Relaxed structures: amorphous SiO2/HfO2 with an oxide layer of 75% Be and 25% Nb

Each slab has the added oxide between SiO2 below and HfO2 above. Learned potentials melted, quenched and relaxed it. DFT then relaxed only its middle, for up to 12 steps.

A slab (Be6Hf24Nb2O107Si24), relaxed in r2SCAN:
163
Lattice="10.5 0 0 0 10.5 0 0 0 28" pbc="T T F"
O 6.974 1.133 5.125
O 1.548 0.157 5.35
O 4.211 0.313 5.306
O 9.504 0.503 5.315
O 8.792 3.213 5.315
Si 8.408 1.641 5.714
O 10.424 8.464 5.843
Si 5.689 0.572 5.976
Si 2.854 0.858 6.022
O 9.564 5.928 5.963
Si 0.152 10.073 6.009
O 3.076 2.492 6.097
O 7.142 5.053 6.242
Si 8.686 4.574 6.26
O 6.045 9.573 6.47
Si 9.586 7.378 6.74
O 8.088 7.968 6.84
O 4.683 4.481 6.859
O 5.433 1.809 7.013
Si 4.251 2.934 7.158
O 8.391 1.663 7.349
Si 5.97 5.375 7.306
O 5.741 6.997 7.385
Si 6.633 8.383 7.383
O 2.651 0.529 7.632
O 0.215 10.229 7.644
O 0.504 2.255 7.687
O 9.149 4.119 7.754
Si 9.465 2.589 8.151
Si 1.196 0.878 8.266
O 10.138 7.206 8.274
O 3.826 2.789 8.698
O 6.43 4.784 8.742
O 6.766 9.087 8.825
O 9.349 2.242 9.749
O 5.245 0.527 9.819
Si 10.031 7.468 9.827
O 1.188 1.136 9.852
Si 4.488 2.005 10.049
Si 5.955 9.602 10.134
O 0.144 8.922 10.242
Si 6.033 4.579 10.279
O 5.658 3.05 10.525
O 0.405 6.265 10.472
O 8.591 7.108 10.488
O 4.898 8.402 10.516
O 4.852 5.659 10.582
Si 0.002 1.764 10.814
O 2.696 7.109 10.803
Si 4.261 7.054 11.086
O 3.464 1.864 11.231
O 7.269 4.92 11.251
O 6.957 9.593 11.418
Si 1.367 6.782 11.637
O 0.337 3.137 11.671
Si 8.204 6.129 11.739
Si 0.747 9.6 11.65
O 10.254 0.464 11.784
O 2.203 10.145 11.976
Be 2.821 1.024 12.302
O 0.813 8.081 12.456
O 9.394 5.337 12.559
O 1.51 5.476 12.634
Si 0.201 4.375 12.741
O 4.299 7.022 12.742
O 7.343 7.145 12.666
Si 7.218 8.784 12.81
O 8.603 9.287 13.427
Be 4.609 8.322 13.528
O 2.684 1.662 13.755
O 5.936 9.006 13.788
O 0.364 3.68 14.195
Be 1.832 2.936 14.299
O 3.042 4.026 14.341
Hf 3.376 5.874 14.29
O 3.659 8.775 14.591
O 0.323 9.649 14.677
O 5.441 3.246 14.898
Si 9.176 9.636 14.906
O 4.872 0.61 15.147
Nb 3.968 2.143 15.232
O 5.075 6.074 15.34
O 1.956 6.779 15.264
Be 5.081 9.566 15.27
O 8.5 0.51 15.392
Nb 1.884 8.868 15.468
Hf 6.64 4.594 15.796
O 1.787 2.599 15.87
Be 0.415 3.607 15.934
O 8.743 8.454 15.934
O 8.109 5.937 15.989
O 2.505 10.331 16.482
O 5.501 8.941 16.642
O 7.534 3.139 16.814
O 0.399 4.923 16.806
O 0.801 8.313 16.893
O 10.14 2.621 17.042
Si 8.409 7.213 16.95
O 3.197 7.868 17.155
O 10.245 0.16 17.284
Hf 8.454 1.23 17.254
O 3.794 2.192 17.261
Hf 5.038 6.947 17.268
Hf 1.349 1.282 17.386
Hf 1.579 6.414 17.533
O 5.949 5.028 17.602
O 3.428 5.396 17.576
O 6.48 0.923 17.726
O 7.049 7.504 17.824
O 9.551 7.241 18.132
Be 5.004 1.419 18.177
Hf 6.39 9.473 18.479
Hf 10.231 4.003 18.646
Hf 10.324 9.112 18.602
O 8.371 9.884 18.619
Hf 7.04 3.729 18.746
Hf 3.193 3.756 18.699
Hf 3.135 9.176 18.734
O 4.59 0.034 18.887
O 8.534 4.955 18.934
O 1.551 2.525 19.016
O 1.536 10.339 18.957
O 1.461 5.025 19.097
O 4.893 7.846 19.145
O 8.584 2.36 19.154
O 5.061 2.757 19.199
O 1.538 7.732 19.21
O 3.247 3.647 20.808
O 6.758 3.645 20.811
O 10.255 3.647 20.811
O 3.25 8.895 20.803
O 6.759 8.895 20.805
O 10.253 8.896 20.804
O 3.249 1.118 21.003
O 6.755 1.117 21
O 10.251 1.119 21.006
O 3.253 6.367 21.004
O 6.751 6.365 21
O 10.25 6.366 21.004
Hf 1.5 2.234 21.295
Hf 5.002 2.232 21.287
Hf 8.503 2.236 21.293
Hf 1.501 7.481 21.285
Hf 5.003 7.482 21.288
Hf 8.502 7.483 21.286
Hf 3.25 4.895 22.395
Hf 6.751 4.898 22.394
Hf 10.251 4.896 22.397
Hf 3.25 10.143 22.39
Hf 6.754 10.146 22.39
Hf 10.251 10.143 22.391
O 1.5 0.789 22.821
O 5.002 0.791 22.813
O 8.501 0.793 22.82
O 1.503 3.599 22.771
O 4.998 3.6 22.759
O 8.506 3.601 22.77
O 1.5 6.043 22.818
O 5.003 6.043 22.821
O 8.498 6.044 22.818
O 1.504 8.846 22.76
O 5.003 8.85 22.759
O 8.505 8.849 22.761

A slab (Be6Hf24Nb2O107Si24), relaxed in r2SCAN:
163
Lattice="10.5 0 0 0 10.5 0 0 0 28" pbc="T T F"
O 3.003 5.303 5.15
O 2.218 7.992 5.184
O 0.328 6.162 5.383
O 0.389 10.054 5.42
O 3.007 0.001 5.713
O 3.948 2.685 5.704
Si 1.937 6.441 5.688
O 8.006 0.011 5.841
O 5.602 4.932 5.93
O 9.13 8.247 5.909
Si 1.809 9.397 5.946
Si 4.059 4.326 5.996
O 8.254 5.712 6.148
Si 9.46 9.825 6.204
Si 9.542 6.713 6.261
Si 3.913 1.186 6.422
O 5.473 0.71 6.579
Si 6.841 5.403 6.927
Si 6.946 0.243 7.084
O 2.064 6.485 7.313
O 3.537 4.511 7.477
O 1.465 8.93 7.508
O 9.767 10.467 7.694
O 6.519 6.773 7.751
O 10.076 6.903 7.788
O 3.166 1.264 7.868
O 7.665 1.368 8.036
O 7.048 4.171 7.983
O 6.835 9.361 7.955
Si 1.074 7.456 8.149
Si 9.141 1.09 8.71
O 0.993 4.691 8.745
O 5.251 2.626 8.834
Si 2.611 4.747 8.793
Si 6.793 7.977 8.81
O 10.055 2.446 8.946
Si 3.757 2.107 9.123
Si 6.271 3.779 9.323
O 2.878 3.353 9.602
Si 10.315 3.938 9.626
O 5.317 7.858 9.575
O 9.028 4.888 9.696
O 3.251 5.98 9.662
O 1.228 7.583 9.722
O 7.995 7.578 9.767
O 5.611 5.139 9.887
Si 4.714 6.466 10.127
O 8.874 0.357 10.178
Be 8.93 6.373 10.184
O 3.823 1.246 10.491
O 6.958 3.133 10.704
O 0.426 3.598 11.093
Si 0.622 7.634 11.25
O 9.889 6.639 11.366
O 0.106 9.203 11.366
Si 9.268 10.046 11.511
O 4.768 6.751 11.763
Si 3.639 1.96 11.906
O 3.841 3.599 12.194
Si 7.199 3.736 12.16
O 6.946 5.333 12.228
O 8.093 9.233 12.324
Be 10.273 3.78 12.357
O 1.75 7.45 12.36
O 2.176 1.496 12.451
O 9.705 0.698 12.656
O 8.742 3.735 12.709
Si 5.904 6.373 12.809
O 4.713 1.25 12.867
Nb 0.701 1.355 13.519
O 6.538 2.936 13.464
Be 2.456 6.831 13.486
Si 3.77 4.412 13.634
O 0.238 3.14 13.801
O 6.563 7.565 13.765
Si 7.995 8.599 13.819
O 2.501 5.305 13.881
O 5.046 5.545 13.976
Si 5.248 2.07 14.142
O 9.238 7.787 14.382
O 3.428 7.766 14.489
O 4.191 3.229 14.673
Nb 8.762 3.639 14.732
O 7.696 9.758 14.923
O 1.114 0.5 15.071
O 5.279 1.013 15.324
O 7.532 4.882 15.328
O 8.36 1.989 15.351
Hf 4.985 7.132 15.531
Be 10.143 7.917 15.63
Be 2.404 8.201 15.552
O 1.163 7.334 15.729
O 9.981 4.542 15.856
Hf 8.302 0.19 16.521
O 5.624 8.745 16.493
O 10.056 9.373 16.606
O 2.822 9.243 16.68
O 3.617 6.54 16.946
O 9.61 6.966 16.918
Hf 4.663 0.115 17.02
Hf 0.941 5.626 16.978
O 2.966 1.315 17.091
Hf 1.175 0.263 17.169
O 9.954 1.359 17.151
Hf 8.235 5.493 17.195
O 6.224 6.298 17.171
O 6.551 0.873 17.413
O 2.094 4.117 17.399
O 7.842 3.66 17.811
Be 4.762 5.613 17.914
O 4.825 4.017 18.219
O 8.017 9.243 18.168
O 10.037 4.748 18.27
Hf 9.824 8.27 18.45
Hf 3.045 2.811 18.467
Hf 6.325 8.047 18.45
Hf 2.946 8.053 18.463
Hf 6.386 2.53 18.571
Hf 9.776 2.791 18.564
O 4.622 9.271 18.699
O 1.144 9.355 18.667
O 1.237 6.785 18.753
O 1.171 1.794 18.947
O 4.633 1.489 18.98
O 8.087 6.784 18.966
O 8.199 1.629 19.143
O 4.649 6.721 19.081
O 6.397 2.742 20.649
O 9.898 2.743 20.65
O 2.9 7.989 20.636
O 6.404 7.992 20.635
O 9.907 7.989 20.634
O 2.9 2.741 20.653
O 2.901 0.214 20.84
O 6.4 0.216 20.844
O 9.903 0.216 20.838
O 2.903 5.46 20.836
O 6.402 5.463 20.828
O 9.902 5.462 20.834
Hf 1.152 1.33 21.132
Hf 4.651 1.331 21.136
Hf 8.152 1.331 21.133
Hf 1.153 6.577 21.116
Hf 4.652 6.578 21.115
Hf 8.152 6.58 21.114
Hf 2.902 3.994 22.234
Hf 6.401 3.998 22.229
Hf 9.9 3.995 22.232
Hf 2.901 9.238 22.224
Hf 6.402 9.24 22.226
Hf 9.904 9.238 22.222
O 1.147 2.696 22.607
O 4.653 2.699 22.61
O 8.149 2.701 22.605
O 1.152 5.139 22.65
O 8.149 5.145 22.648
O 1.151 7.941 22.592
O 4.655 7.946 22.587
O 8.154 7.947 22.587
O 4.653 5.144 22.65
O 1.152 10.383 22.654
O 4.648 10.387 22.659
O 8.155 10.387 22.654

A slab (Be6Hf24Nb2O107Si24), relaxed in r2SCAN:
163
Lattice="10.5 0 0 0 10.5 0 0 0 28" pbc="T T F"
O 5.545 3.432 5.321
O 0.218 3.483 5.317
O 7.656 1.917 5.39
O 2.867 2.865 5.355
O 0.972 0.906 5.453
O 0.403 8.743 5.51
O 8.999 10.304 5.51
O 10.279 6.094 5.627
O 8.203 4.44 5.726
Si 1.363 2.436 5.844
Si 7.058 3.302 5.938
O 2.228 7.192 6.04
Si 0.024 10.211 6.031
Si 9.795 4.607 6.077
Si 4.264 2.882 6.201
Si 7.805 0.562 6.255
Si 0.621 7.326 6.25
O 6.435 10.212 6.251
O 4.045 9.175 6.5
O 4.459 1.349 6.73
Si 3.308 7.849 7.048
Si 5.028 10.358 7.033
O 4.31 6.599 7.338
O 1.403 2.57 7.465
O 6.815 3.069 7.509
O 4.238 3.925 7.458
O 10.083 4.404 7.689
O 0.079 10.281 7.669
O 8.265 0.832 7.8
O 0.199 7.421 7.835
O 2.075 5.135 7.87
Si 3.682 5.298 8.092
Si 1.043 3.939 8.265
O 2.537 8.238 8.437
O 5.268 10.115 8.612
Si 9.358 0.05 8.721
Si 6.729 3.223 9.113
Si 1.162 7.724 9.085
O 8.175 9.359 9.106
O 6.173 7.636 9.428
Si 6.56 9.243 9.431
O 4.12 5.733 9.628
O 5.47 2.4 9.728
O 0.657 3.535 9.749
O 6.811 4.796 9.673
O 1.268 6.345 9.933
O 8.114 2.889 9.956
O 9.816 0.752 10.078
O 0.614 8.778 10.183
O 2.915 2.728 10.379
Si 5.055 6.892 10.384
O 9.38 5.306 10.578
Si 8.062 4.37 10.692
Si 4.367 2.214 10.917
O 4.193 8.25 10.883
Si 1.496 3.096 11.041
O 6.349 9.74 10.972
Si 0.322 5.777 11.089
O 4.225 0.638 11.375
Si 4.854 9.626 11.61
Si 9.999 0.981 11.702
O 0.936 1.819 11.816
O 1.257 4.589 11.846
O 5.577 6.135 11.758
Si 0.555 8.646 11.815
O 4.574 3.349 12.07
O 0.106 7.045 12.125
O 7.696 4.344 12.272
O 10.189 9.931 12.288
O 8.964 1.882 12.489
O 1.992 8.69 12.539
Be 4.481 5.219 12.588
Be 6.749 5.477 12.902
O 3.165 6.06 12.974
O 4.774 9.119 13.156
Be 5.412 3.217 13.334
Be 8.818 3.23 13.312
O 10.103 4.142 13.668
Nb 3.295 7.879 13.661
O 5.818 1.854 13.798
O 5.474 4.718 13.792
Nb 0.94 5.288 14.099
O 7.305 6.35 14.142
Si 7.053 1.621 14.748
O 8.027 2.96 14.712
O 7.78 0.182 14.8
O 10.168 6.482 14.789
Be 5.905 5.733 14.934
O 2.136 6.897 15.017
O 4.848 7.028 15.067
O 2.965 9.243 15.067
O 1.782 4.14 15.316
Be 5.615 8.23 15.627
Hf 8.404 6.721 15.718
O 7.041 8.36 16.21
O 6.633 5.138 16.297
O 6.662 1.785 16.378
O 4.125 1.713 16.524
O 9.526 8.557 16.519
Hf 8.284 10.183 16.65
O 9.225 5.054 16.671
Hf 3.114 7.137 16.738
Hf 3.139 10.358 16.711
O 9.212 1.608 16.77
Hf 8.017 3.412 16.813
O 3.841 5.127 16.846
O 4.662 8.793 16.752
Hf 2.867 3.307 16.877
O 1.657 1.236 16.992
O 2.071 8.901 17.607
O 1.359 6.522 17.66
Hf 5.483 1.636 18.106
Hf 0.122 1.711 18.146
O 1.331 3.527 18.117
Hf 5.519 5.182 18.113
Hf 0.22 8.392 18.132
O 6.881 10.319 18.134
Hf 0.044 5.137 18.198
O 6.656 3.417 18.309
Hf 5.899 8.482 18.308
O 6.771 6.752 18.381
O 9.796 10.284 18.527
O 4.201 0.021 18.599
O 4.136 3.265 18.609
O 9.35 3.364 18.619
O 4.235 6.958 18.609
O 9.528 6.856 18.717
O 0.128 1.614 20.284
O 5.377 1.613 20.282
O 0.13 5.115 20.285
O 5.38 5.116 20.284
O 0.129 8.614 20.284
O 5.379 8.614 20.285
O 2.85 1.612 20.478
O 8.101 1.612 20.478
O 2.85 5.111 20.479
O 8.101 5.111 20.479
O 2.851 8.61 20.479
O 8.101 8.611 20.479
Hf 3.964 3.361 20.767
Hf 9.216 3.361 20.767
Hf 3.966 6.861 20.769
Hf 9.215 6.862 20.768
Hf 3.964 10.361 20.767
Hf 9.214 10.361 20.766
Hf 1.379 1.61 21.867
Hf 6.628 1.61 21.868
Hf 1.379 5.109 21.87
Hf 6.629 5.109 21.869
Hf 1.379 8.608 21.869
Hf 6.629 8.609 21.868
O 0.083 3.363 22.242
O 5.333 3.364 22.239
O 0.082 6.865 22.244
O 5.332 6.864 22.243
O 0.083 10.363 22.241
O 5.332 10.365 22.24
O 2.525 3.36 22.293
O 7.775 3.359 22.292
O 2.524 6.857 22.292
O 7.773 6.859 22.291
O 2.524 10.359 22.29
O 7.774 10.359 22.29

A slab (Be6Hf24Nb2O107Si24), relaxed in r2SCAN:
163
Lattice="10.5 0 0 0 10.5 0 0 0 28" pbc="T T F"
O 1.528 5.65 5.193
O 10.086 7.745 5.293
O 4.692 8.739 5.334
O 2.846 0.21 5.442
O 2.357 2.89 5.395
O 7.409 8.107 5.381
O 0.362 1.265 5.468
O 3.949 4.829 5.818
O 2.122 8.178 5.813
Si 2.369 4.428 5.948
Si 0.961 7.053 5.875
O 8.904 10.155 5.862
Si 1.901 1.433 5.957
Si 8.849 8.543 6.014
Si 3.306 9.261 6.041
O 8.444 2.309 6.094
O 6.804 4.389 6.107
Si 5.981 8.136 6.144
Si 9.491 1.085 6.314
Si 5.364 5.053 6.588
O 5.612 6.641 6.628
Si 8.04 3.655 6.917
O 9.398 4.539 7.169
O 1.598 4.3 7.404
O 0.579 6.617 7.392
O 6.166 9.104 7.452
O 1.927 1.31 7.589
O 8.875 8.168 7.588
O 3.611 9.394 7.64
O 9.86 1.13 7.901
Si 0.256 5.11 7.907
O 5.057 4.369 8.019
O 7.438 3.297 8.395
Si 4.966 9.235 8.531
Si 0.757 1.27 8.706
Si 5.995 3.65 9.128
Si 8.956 8.341 9.185
O 5.396 0.034 9.338
O 0.02 5.011 9.491
O 5.101 7.995 9.577
O 5.09 2.458 9.683
O 7.737 7.402 9.745
O 8.651 9.857 9.729
O 10.461 8.097 9.824
O 0.901 1.246 10.212
O 6.29 4.647 10.345
O 3.286 0.633 10.52
Si 4.855 1.061 10.465
Si 6.389 7.834 10.578
O 9.696 2.892 10.847
Si 9.961 4.447 10.959
Si 8.272 9.802 11.335
Si 1.959 0.724 11.394
Si 0.334 8.49 11.402
O 6.79 9.176 11.39
O 8.556 5.143 11.478
O 1.308 9.781 11.649
Si 7.136 4.357 11.699
O 5.98 6.872 11.768
O 5.418 1.02 11.933
O 7.347 2.802 11.927
Be 8.877 2.219 11.987
O 9.371 8.812 12.027
O 8.259 0.696 12.058
O 0.55 4.815 12.091
O 1.113 7.308 12.101
Be 6.767 1.432 12.516
O 2.034 1.84 12.515
O 3.045 5.462 12.728
Si 1.526 5.902 12.782
O 6.345 4.794 13.057
Si 6.08 6.363 13.276
O 9.367 2.357 13.514
Si 2.437 2.373 14.036
O 6.805 1.142 14.145
O 4.768 6.801 14.126
O 3.675 3.408 14.343
O 7.242 6.879 14.312
O 1.432 6.063 14.439
O 3.233 0.971 14.521
Be 10.083 3.407 14.488
O 1.145 3.055 14.659
Be 8.665 6.294 14.748
O 9.672 10.097 14.715
Nb 8.65 1.098 14.834
O 9.525 4.95 14.832
Hf 3.417 5.313 14.788
O 5.54 9.545 15.124
Nb 4.998 0.818 15.197
Be 0.148 6.06 15.404
O 9.587 7.355 15.395
Hf 5.775 7.674 15.832
O 9.354 2.547 15.892
O 5.725 2.266 16.157
O 5.233 5.604 16.29
Hf 9.802 9.01 16.539
O 8.205 0.231 16.684
O 2.871 5.307 16.78
O 4.088 0.321 16.936
O 0.361 5.594 16.909
O 1.109 8.101 16.869
O 4.124 7.962 16.975
O 0.825 0.011 17.068
O 7.099 7.68 17.235
Hf 5.912 3.951 17.301
Hf 9.767 3.964 17.266
O 7.815 4.766 17.27
Hf 2.582 9.328 17.512
O 1.199 3.09 17.819
Be 2.497 4.065 17.821
O 3.969 3.305 18.015
Hf 3.925 6.332 18.281
O 9.46 7.774 18.295
O 9.295 2.434 18.544
Hf 7.877 6.405 18.536
Hf 0.726 6.738 18.503
Hf 7.798 1.004 18.552
Hf 0.575 1.316 18.571
Hf 4.521 1.422 18.614
O 6.358 2.516 18.666
O 5.853 5.505 18.906
O 2.534 7.829 18.894
O 6.007 0.033 19.034
O 2.555 0.297 19.012
O 2.367 5.215 19.07
O 9.593 5.287 19.059
O 9.504 10.475 19.085
O 0.738 1.23 20.684
O 4.239 1.229 20.686
O 7.742 1.231 20.685
O 0.742 6.478 20.684
O 4.24 6.479 20.681
O 7.74 6.481 20.683
O 0.744 3.953 20.88
O 4.242 3.952 20.881
O 7.742 3.954 20.879
O 0.746 9.204 20.882
O 4.242 9.202 20.881
O 7.742 9.204 20.88
Hf 2.493 5.067 21.168
Hf 5.992 5.067 21.167
Hf 9.493 5.067 21.166
Hf 2.495 10.317 21.171
Hf 5.992 10.318 21.171
Hf 9.494 10.317 21.169
Hf 0.743 2.481 22.269
Hf 4.243 2.482 22.27
Hf 7.743 2.482 22.269
Hf 0.744 7.731 22.268
Hf 4.242 7.729 22.268
Hf 7.741 7.731 22.268
O 2.49 1.189 22.641
O 5.992 1.189 22.641
O 9.493 1.185 22.641
O 2.494 6.438 22.638
O 5.991 6.438 22.638
O 9.491 6.435 22.638
O 2.493 3.63 22.698
O 5.993 3.629 22.695
O 9.493 3.627 22.691
O 2.493 8.879 22.7
O 5.992 8.879 22.696
O 9.493 8.875 22.692

A slab (Be6Hf24Nb2O107Si24), relaxed in r2SCAN:
163
Lattice="10.5 0 0 0 10.5 0 0 0 28" pbc="T T F"
O 2.196 9.582 5.192
O 3.457 1.497 5.332
O 4.907 9.695 5.351
O 2.229 6.995 5.478
O 3.56 4.339 5.575
O 10.252 8.343 5.708
Si 3.481 10.419 5.763
Si 1.383 8.343 5.911
O 7.583 8.795 5.963
Si 2.72 5.62 6.241
Si 3.714 2.834 6.262
Si 6.082 9.27 6.427
O 9.355 0.16 6.548
O 10.402 2.577 6.472
O 1.267 4.969 6.562
Si 9.071 9.065 6.619
O 5.261 2.635 6.782
O 6.335 0.138 7.243
Si 0.986 3.529 7.236
Si 9.438 1.567 7.328
O 5.471 8.047 7.291
O 2.467 2.821 7.358
O 3.37 10.364 7.403
O 7.912 2.169 7.481
O 3.667 6.087 7.488
O 1.453 8.596 7.517
Si 6.341 1.71 7.598
O 9.073 8.654 8.207
Si 4.519 7.212 8.3
Si 2.511 9.425 8.421
O 0.241 3.894 8.61
O 10.253 1.353 8.722
O 9.43 6.233 8.948
O 3.45 8.221 9.011
O 5.915 1.84 9.143
O 5.479 6.289 9.22
Si 9.478 4.714 9.403
O 7.783 4.642 9.505
Si 9.065 7.682 9.485
O 1.82 10.396 9.515
Si 0.676 0.941 10.033
Si 6.83 5.928 10.056
O 7.605 7.373 10.138
O 10.138 8.139 10.541
Si 6.019 1.629 10.715
O 1.15 2.369 10.675
O 9.972 4.456 10.926
O 7.391 0.844 11.149
O 4.74 0.738 11.219
O 3.885 4.662 11.343
O 1.964 6.669 11.346
Be 0.798 7.679 11.31
O 0.11 0.278 11.411
O 5.95 3.012 11.486
O 6.345 5.546 11.551
Si 0.409 3.391 11.7
O 3.978 8.755 11.683
Si 2.624 5.355 12.047
Si 5.345 4.375 12.075
Si 4.697 10.076 12.319
O 1.562 4.22 12.493
O 1.015 8.624 12.553
Si 7.614 0.288 12.677
O 10.002 2.676 12.813
Si 10.493 9.915 12.78
O 8.865 9.771 12.892
O 6.227 9.924 12.933
Nb 2.947 7.979 13.125
O 3.173 6.135 13.375
O 7.781 1.598 13.627
O 3.714 10.223 13.636
O 5.167 4.297 13.65
Si 8.95 2.654 14.062
O 4.66 7.951 14.052
O 0.537 10.297 14.299
O 8.387 4.146 14.383
O 6.775 6.245 14.378
Be 6.128 7.652 14.43
Be 5.424 5.314 14.716
Be 2.186 3.451 14.922
O 2.191 8.162 14.954
Si 8.153 5.617 15.057
O 9.403 6.605 15.105
Be 0.686 1.16 15.246
O 2.025 2.025 15.18
O 9.796 2.022 15.276
Be 0.959 9.079 15.349
O 5.654 0.74 15.43
O 2.413 4.79 15.369
Nb 4.687 9.704 15.365
O 6.297 8.617 15.597
O 4.86 5.767 16.078
Hf 2.824 6.408 16.324
O 7.738 5.608 16.668
O 0.301 8.686 16.675
O 3.532 10.48 16.683
O 0.734 0.649 16.853
O 4.235 8.132 16.933
O 7.914 0.509 17.043
O 7.769 3.011 16.998
O 4.332 2.723 17.107
O 0.959 6.166 17.13
Hf 6.199 1.69 17.184
Hf 9.627 7.042 17.163
Hf 2.438 1.818 17.331
O 0.756 3.168 17.319
Hf 6.06 7.101 17.295
Hf 9.509 1.8 17.423
O 7.846 8.07 17.371
O 3.009 5.532 18.185
O 5.836 0.184 18.438
Hf 7.819 4.365 18.519
Hf 0.99 4.668 18.541
Hf 0.748 9.643 18.506
Hf 4.418 4.169 18.578
O 6.02 5.495 18.584
O 9.541 5.502 18.574
Hf 4.024 9.5 18.551
Hf 7.806 9.662 18.554
O 9.582 0.302 18.843
O 2.452 0.418 18.823
O 6.127 2.947 19.001
O 2.591 3.138 19.028
O 5.877 8.243 18.991
O 2.407 8.338 18.985
O 9.682 8.26 18.996
O 9.339 2.989 19.059
O 0.765 4.198 20.669
O 4.265 4.196 20.67
O 7.767 4.198 20.669
O 0.765 9.446 20.651
O 4.262 9.445 20.651
O 7.764 9.445 20.653
O 0.767 1.675 20.86
O 4.27 1.672 20.859
O 7.769 1.674 20.861
O 0.766 6.919 20.852
O 4.267 6.92 20.854
O 7.766 6.919 20.852
Hf 2.516 8.037 21.136
Hf 6.017 8.036 21.135
Hf 9.517 8.035 21.136
Hf 2.518 2.788 21.155
Hf 6.018 2.788 21.156
Hf 9.517 2.79 21.155
Hf 0.767 0.2 22.238
Hf 4.268 0.198 22.238
Hf 7.768 0.2 22.24
Hf 0.766 5.456 22.248
Hf 4.266 5.457 22.249
Hf 7.766 5.456 22.25
O 2.514 4.164 22.624
O 6.016 4.165 22.624
O 9.515 4.164 22.624
O 2.518 9.411 22.604
O 6.015 9.411 22.602
O 9.519 9.409 22.603
O 2.518 1.35 22.675
O 6.019 1.349 22.678
O 9.518 1.348 22.677
O 2.515 6.606 22.669
O 6.016 6.606 22.671
O 9.516 6.605 22.671

A slab (Be6Hf24Nb2O107Si24), relaxed in r2SCAN:
163
Lattice="10.5 0 0 0 10.5 0 0 0 28" pbc="T T F"
O 2.8 1.732 5.081
O 3.78 4.45 5.175
O 2.109 9.531 5.314
O 5.702 6.305 5.43
O 2.849 6.98 5.507
Si 4.111 5.93 5.825
Si 3.501 2.99 5.864
O 8.087 7.658 5.9
Si 2.239 0.499 6.012
O 0.204 7.961 6.212
Si 1.842 8.138 6.156
O 8.111 5.045 6.303
Si 7.133 6.383 6.302
O 0.777 1.049 6.439
O 4.866 2.257 6.354
O 9.102 10.183 6.417
O 8.94 2.442 6.727
Si 9.228 8.556 6.669
Si 9.775 1.052 7.026
O 2.535 3.349 7.128
O 3.264 0.193 7.293
Si 8.142 3.76 7.328
O 4.159 5.885 7.449
O 6.579 3.515 7.606
O 2.259 8.384 7.724
Si 5.511 2.351 7.828
O 6.653 6.576 7.844
O 4.837 8.443 7.858
Si 3.508 9.333 8.187
Si 5.133 6.892 8.293
O 8.918 8.432 8.26
O 6.283 1.079 8.474
O 9.939 0.973 8.646
Si 2.794 3.078 8.698
O 8.663 4.085 8.838
O 4.367 2.756 8.897
O 9.878 6.177 9.003
O 2.714 4.606 9.446
Si 8.983 7.434 9.521
O 1.914 2.111 9.641
O 3.412 9.626 9.742
O 4.502 6.639 9.752
Si 9.618 4.829 9.866
Si 9.823 0.352 10.104
Si 6.711 0.784 10.075
O 1.839 7.159 10.083
Si 3.039 6.016 10.178
O 7.532 7.092 10.177
O 0.539 9.749 10.224
O 8.207 0.111 10.283
O 0.367 3.976 10.325
O 6.628 2.239 10.806
Si 0.864 8.256 10.845
O 5.701 10.243 10.784
Si 0.939 2.584 10.877
O 9.803 7.819 10.868
O 10.267 1.514 11.152
O 6.404 4.93 11.207
Si 4.173 9.787 11.179
O 8.929 5.19 11.283
Si 7.548 6.036 11.423
O 3.226 5.862 11.808
O 3.404 0.559 11.851
Si 6.329 3.438 11.863
O 4.069 8.487 12.091
O 4.705 3.488 12.221
O 1.666 2.859 12.31
O 1.454 8.241 12.352
Be 3.011 7.435 12.543
Be 3.76 4.692 12.654
O 7.489 6.78 12.834
Hf 3.6 1.976 13.121
O 7.257 3.324 13.14
Be 1.489 3.817 13.578
O 5.32 1.169 13.766
O 3.008 4.131 13.909
O 9.591 8.107 13.92
O 2.499 6.879 13.999
Si 8.014 7.696 14.046
O 7.054 9.04 14.043
Be 7.939 2.666 14.284
Nb 0.959 7.961 14.393
O 0.614 4.454 14.629
O 2.671 1.401 14.772
O 7.644 1.213 14.853
Nb 6.172 10.454 14.882
O 1.712 9.526 15.07
O 8.889 3.123 15.41
O 7.824 6.951 15.441
O 4.374 9.857 15.399
Si 2.909 0.018 15.54
Be 9.9 4.279 15.584
Hf 2.443 5.417 15.573
O 4.344 5.974 15.688
O 0.938 6.924 15.898
O 6.715 0.013 16.805
Hf 8.421 1.566 16.78
O 2.157 3.627 16.9
O 9.692 5.142 16.931
O 10.106 0.327 17.092
O 2.642 0.387 17.113
O 6.433 5.264 17.294
Hf 8.153 6.494 17.322
Hf 4.879 6.663 17.44
O 2.784 6.136 17.607
Hf 1.195 1.867 17.679
O 9.89 2.673 17.744
O 4.31 8.557 17.944
O 6.637 7.761 18.044
O 9.325 7.929 17.998
O 7.308 2.535 18.062
Be 1.577 6.888 18.295
O 4.486 3.135 18.572
O 1.427 8.379 18.607
Hf 6.34 9.65 18.626
Hf 2.94 4.312 18.735
Hf 10.057 9.548 18.684
Hf 6.249 3.981 18.786
Hf 10.06 4.362 18.781
Hf 2.981 9.703 18.782
O 8.19 10.446 19.143
O 1.221 0.421 19.234
O 1.337 3.096 19.236
O 8.268 5.309 19.212
O 4.68 5.622 19.245
O 1.046 5.714 19.218
O 4.731 0.217 19.289
O 2.947 4.348 20.887
O 6.447 4.347 20.889
O 9.947 4.349 20.891
O 2.947 9.597 20.888
O 6.446 9.598 20.889
O 9.946 9.599 20.887
O 2.947 1.624 21.084
O 6.448 1.625 21.085
O 9.947 1.625 21.085
O 2.947 6.875 21.085
O 6.448 6.874 21.085
O 9.948 6.877 21.081
Hf 1.196 0.512 21.37
Hf 4.697 0.512 21.372
Hf 8.196 0.513 21.372
Hf 1.196 5.763 21.373
Hf 4.697 5.762 21.373
Hf 8.198 5.762 21.372
Hf 2.947 3.098 22.471
Hf 6.447 3.099 22.473
Hf 9.947 3.098 22.473
Hf 2.948 8.348 22.472
Hf 6.449 8.347 22.472
Hf 9.948 8.347 22.471
O 1.2 4.393 22.845
O 4.693 4.393 22.846
O 8.194 4.394 22.847
O 1.195 9.643 22.843
O 4.697 9.642 22.846
O 8.196 9.643 22.845
O 1.196 1.952 22.895
O 4.697 1.952 22.897
O 8.198 1.954 22.898
O 1.196 7.202 22.897
O 4.698 7.202 22.897
O 8.2 7.202 22.898
